Relaxed surfaces of MoCrGaO6 (P42nm)

Miller indices refer to the conventional cell with roughly a = 4.6 Å, c = 8.8 Å. A slab's termination, or an adsorbate's site, needn't be the most stable one. Unless it was free, the lattice is the bulk crystal's, which may come from another functional.

A (110) slab with O2H added as an adsorbate (Cr12Ga12HMo12O74, net moment 1 μB), relaxed in r2SCAN+U with the first 30 atoms held:
111
Lattice="6.4758 0 0 0 17.7377 0 0 0 24.94" pbc="T T F"
O 3.235 4.455 5.997
O 3.237 13.323 5.998
O 6.472 1.441 6.724
O 6.472 10.31 6.725
O 6.473 7.369 6.767
O 6.473 16.238 6.766
Mo 3.234 4.446 7.683
Mo 6.473 8.854 7.729
Mo 3.235 13.314 7.683
Mo 6.473 17.723 7.729
O 1.998 0.001 7.807
O 4.472 0.001 7.809
O 1.997 8.87 7.809
O 4.472 8.87 7.809
O 1.964 2.943 7.87
O 4.506 2.943 7.871
O 1.922 5.861 7.897
O 4.547 5.861 7.897
O 1.964 11.812 7.871
O 4.506 11.812 7.872
O 1.922 14.729 7.896
O 4.548 14.73 7.898
Ga 3.235 1.474 8.108
Cr 6.473 2.838 8.101
Cr 3.235 7.389 8.088
Ga 3.235 10.343 8.109
Cr 6.473 11.707 8.101
Cr 3.235 16.258 8.087
Ga 6.472 6.035 8.262
Ga 6.473 14.904 8.262
O 6.473 1.385 9.249
O 6.473 4.425 9.211
O 6.474 13.292 9.215
O 6.473 7.555 9.29
O 6.473 10.255 9.25
O 6.473 16.419 9.291
O 3.235 4.437 9.88
O 3.235 13.305 9.896
O 3.234 1.409 9.976
O 3.235 7.438 9.954
O 3.235 10.308 9.975
O 3.235 16.295 9.957
O 1.316 0.021 11.23
O 5.155 0.02 11.232
Ga 6.473 1.451 11.21
O 1.253 3.041 11.213
O 5.219 3.041 11.212
Cr 3.235 3.057 11.201
Mo 6.473 4.444 11.213
Ga 3.235 5.778 11.216
O 1.238 5.88 11.218
O 5.233 5.88 11.218
Cr 6.474 7.458 11.218
O 1.32 8.889 11.217
Mo 3.236 8.88 11.216
O 5.152 8.889 11.215
Ga 6.474 10.319 11.215
O 1.253 11.903 11.219
Cr 3.236 11.923 11.203
O 5.219 11.903 11.218
Mo 6.474 13.317 11.215
O 1.242 14.738 11.226
Ga 3.236 14.689 11.191
O 5.23 14.738 11.226
Cr 6.474 16.334 11.221
Mo 3.235 0.001 11.274
O 3.237 1.457 12.456
O 3.236 4.431 12.545
O 3.236 7.445 12.488
O 3.237 10.303 12.455
O 3.234 16.323 12.516
O 3.236 13.314 12.552
O 6.475 16.423 13.14
O 6.475 1.4 13.18
O 6.473 4.429 13.224
O 6.473 7.558 13.152
O 6.473 10.25 13.184
O 6.474 13.287 13.22
Ga 6.473 6.035 14.176
Ga 0 14.911 14.163
Ga 3.237 1.481 14.319
Cr 6.474 2.848 14.333
Ga 3.235 10.318 14.316
Cr 6.475 11.703 14.325
Cr 3.235 7.382 14.355
O 1.924 5.868 14.54
O 4.547 5.868 14.54
O 1.971 11.803 14.53
O 4.5 11.802 14.533
O 1.916 14.695 14.506
O 4.561 14.695 14.501
Cr 3.24 16.265 14.529
O 1.985 0.037 14.595
O 4.49 0.037 14.6
O 1.963 2.956 14.566
O 4.509 2.957 14.567
O 1.996 8.866 14.633
O 4.475 8.866 14.633
Mo 3.238 13.303 14.618
Mo 0.001 0.002 14.7
Mo 6.473 8.85 14.711
Mo 3.236 4.441 14.752
O 0 1.453 15.711
O 6.473 7.372 15.679
O 6.474 10.316 15.707
O 0.001 16.242 15.655
O 3.235 4.464 16.437
O 3.234 13.363 16.375
O 3.242 16.447 16.484
H 3.149 14.531 16.964
O 3.115 15.537 17.415
